Relaxed structures from a DFT study of CH3C(C)CCH3 adsorbed on Ru(0001)

They can include metastable forms and reference structures, such as a clean host or a free molecule. Learned potentials proposed many of the starting structures, and made any amorphous part.

A slab (C5H6Ru64), relaxed in rev-vdW-DF2 with the first 32 atoms held:
75
Lattice="10.8425 0 0 -5.4212 9.3898 0 0 0 25" pbc="T T F"
Ru 0 1.565 6
Ru 2.711 1.565 6
Ru 5.421 1.565 6
Ru 8.132 1.565 6
Ru -1.355 3.912 6
Ru 1.355 3.912 6
Ru 4.066 3.912 6
Ru 6.777 3.912 6
Ru -2.711 6.26 6
Ru 0 6.26 6
Ru 2.711 6.26 6
Ru 5.421 6.26 6
Ru -4.066 8.607 6
Ru -1.355 8.607 6
Ru 1.355 8.607 6
Ru 4.066 8.607 6
Ru 1.355 0.783 8.138
Ru 4.066 0.783 8.138
Ru 6.777 0.783 8.138
Ru 9.487 0.783 8.138
Ru 0 3.13 8.138
Ru 2.711 3.13 8.138
Ru 5.421 3.13 8.138
Ru 8.132 3.13 8.138
Ru -1.355 5.477 8.138
Ru 1.355 5.477 8.138
Ru 4.066 5.477 8.138
Ru 6.777 5.477 8.138
Ru -2.711 7.825 8.138
Ru 0 7.825 8.138
Ru 2.711 7.825 8.138
Ru 5.421 7.825 8.138
Ru 2.72 1.556 10.242
Ru 0.003 1.566 10.278
Ru 5.416 1.56 10.275
Ru 8.141 1.564 10.267
Ru -1.35 3.902 10.251
Ru 1.354 3.903 10.276
Ru 4.085 3.911 10.264
Ru 6.794 3.906 10.272
Ru -2.704 6.246 10.271
Ru 0.001 6.251 10.275
Ru 2.716 6.257 10.278
Ru 5.419 6.254 10.264
Ru -4.048 8.594 10.265
Ru -1.352 8.611 10.281
Ru 1.363 8.603 10.265
Ru 4.073 8.604 10.271
Ru 6.75 0.779 12.336
Ru 9.496 0.783 12.338
Ru 8.158 3.12 12.332
Ru 5.474 3.151 12.329
Ru -1.375 5.478 12.32
Ru 4.096 5.489 12.328
Ru 6.768 5.468 12.326
Ru -2.699 7.763 12.331
Ru 2.721 7.838 12.327
Ru 5.427 7.818 12.334
Ru -0.012 7.85 12.33
Ru 1.251 0.7 12.371
Ru 4.131 0.741 12.423
Ru 0.031 3.113 12.435
Ru 2.738 3.21 12.378
Ru 1.355 5.518 12.362
C 2.641 1.483 13.545
C 1.306 3.436 14.083
H 0.832 5.607 14.37
C 2.361 2.542 14.483
C 1.05 4.654 14.939
H 0.118 4.516 15.514
H 1.874 4.893 15.628
H 4.06 2.01 15.68
C 3.231 2.73 15.702
H 3.657 3.742 15.757
H 2.642 2.557 16.617

A slab (C5H6Ru64), relaxed in rev-vdW-DF2 with the first 32 atoms held:
75
Lattice="10.8425 0 0 -5.4212 9.3898 0 0 0 25" pbc="T T F"
Ru 0 1.565 6
Ru 2.711 1.565 6
Ru 5.421 1.565 6
Ru 8.132 1.565 6
Ru -1.355 3.912 6
Ru 1.355 3.912 6
Ru 4.066 3.912 6
Ru 6.777 3.912 6
Ru -2.711 6.26 6
Ru 0 6.26 6
Ru 2.711 6.26 6
Ru 5.421 6.26 6
Ru -4.066 8.607 6
Ru -1.355 8.607 6
Ru 1.355 8.607 6
Ru 4.066 8.607 6
Ru 1.355 0.783 8.138
Ru 4.066 0.783 8.138
Ru 6.777 0.783 8.138
Ru 9.487 0.783 8.138
Ru 0 3.13 8.138
Ru 2.711 3.13 8.138
Ru 5.421 3.13 8.138
Ru 8.132 3.13 8.138
Ru -1.355 5.477 8.138
Ru 1.355 5.477 8.138
Ru 4.066 5.477 8.138
Ru 6.777 5.477 8.138
Ru -2.711 7.825 8.138
Ru 0 7.825 8.138
Ru 2.711 7.825 8.138
Ru 5.421 7.825 8.138
Ru 2.72 1.556 10.242
Ru 0.003 1.566 10.278
Ru 5.416 1.56 10.275
Ru 8.141 1.564 10.267
Ru -1.35 3.902 10.25
Ru 1.354 3.904 10.276
Ru 4.085 3.911 10.264
Ru 6.794 3.906 10.271
Ru -2.704 6.246 10.271
Ru 0.001 6.251 10.275
Ru 2.716 6.256 10.278
Ru 5.419 6.254 10.264
Ru -4.048 8.594 10.265
Ru -1.352 8.611 10.281
Ru 1.363 8.603 10.265
Ru 4.072 8.604 10.271
Ru 6.749 0.779 12.336
Ru 9.495 0.782 12.338
Ru 8.157 3.12 12.332
Ru 5.474 3.15 12.329
Ru -1.376 5.478 12.32
Ru 4.096 5.489 12.328
Ru 6.768 5.468 12.326
Ru -2.699 7.762 12.331
Ru 2.721 7.837 12.326
Ru 5.427 7.818 12.334
Ru -0.012 7.851 12.33
Ru 1.251 0.7 12.371
Ru 4.13 0.742 12.423
Ru 0.03 3.112 12.435
Ru 2.738 3.209 12.377
Ru 1.354 5.518 12.364
C 2.642 1.484 13.546
C 1.304 3.436 14.081
H 0.835 5.612 14.369
C 2.36 2.543 14.482
C 1.049 4.655 14.936
H 0.115 4.515 15.509
H 1.871 4.892 15.627
H 4.055 2.015 15.688
C 3.228 2.737 15.701
H 3.658 3.749 15.747
H 2.635 2.574 16.616

A slab (C5H6Ru64), relaxed in rev-vdW-DF2 with the first 32 atoms held:
75
Lattice="10.8425 0 0 -5.4212 9.3898 0 0 0 25" pbc="T T F"
Ru 0 1.565 6
Ru 2.711 1.565 6
Ru 5.421 1.565 6
Ru 8.132 1.565 6
Ru -1.355 3.912 6
Ru 1.355 3.912 6
Ru 4.066 3.912 6
Ru 6.777 3.912 6
Ru -2.711 6.26 6
Ru 0 6.26 6
Ru 2.711 6.26 6
Ru 5.421 6.26 6
Ru -4.066 8.607 6
Ru -1.355 8.607 6
Ru 1.355 8.607 6
Ru 4.066 8.607 6
Ru 1.355 0.783 8.138
Ru 4.066 0.783 8.138
Ru 6.777 0.783 8.138
Ru 9.487 0.783 8.138
Ru 0 3.13 8.138
Ru 2.711 3.13 8.138
Ru 5.421 3.13 8.138
Ru 8.132 3.13 8.138
Ru -1.355 5.477 8.138
Ru 1.355 5.477 8.138
Ru 4.066 5.477 8.138
Ru 6.777 5.477 8.138
Ru -2.711 7.825 8.138
Ru 0 7.825 8.138
Ru 2.711 7.825 8.138
Ru 5.421 7.825 8.138
Ru 8.146 1.561 10.241
Ru 0 1.561 10.275
Ru 2.719 1.565 10.269
Ru 5.422 1.561 10.264
Ru -1.339 3.905 10.252
Ru 1.369 3.912 10.273
Ru 4.074 3.911 10.254
Ru 6.787 3.891 10.275
Ru 2.716 6.249 10.273
Ru -2.704 6.25 10.277
Ru 0 6.26 10.271
Ru 5.423 6.253 10.276
Ru -4.061 8.605 10.266
Ru -1.348 8.602 10.267
Ru 1.365 8.586 10.264
Ru 4.07 8.608 10.274
Ru 1.351 0.785 12.335
Ru 4.055 0.78 12.328
Ru 2.731 3.123 12.328
Ru 0.029 3.153 12.325
Ru -1.347 5.478 12.337
Ru 1.351 5.473 12.328
Ru 4.064 5.489 12.325
Ru 6.788 5.498 12.339
Ru -2.709 7.829 12.326
Ru -0.001 7.82 12.332
Ru 2.718 7.772 12.331
Ru 5.413 7.851 12.335
Ru 6.721 0.75 12.361
Ru 9.551 0.727 12.428
Ru 5.426 3.105 12.424
Ru 8.12 3.223 12.432
C 8.199 1.506 13.608
C 6.678 3.141 14.089
C 7.081 1.762 14.446
H 6.31 5.17 14.83
C 6.535 4.152 15.199
C 6.693 1.042 15.702
H 1.607 9.387 15.671
H 5.602 1.063 15.843
H 7.462 4.208 15.798
H 5.707 3.867 15.874
H 7.157 1.531 16.578
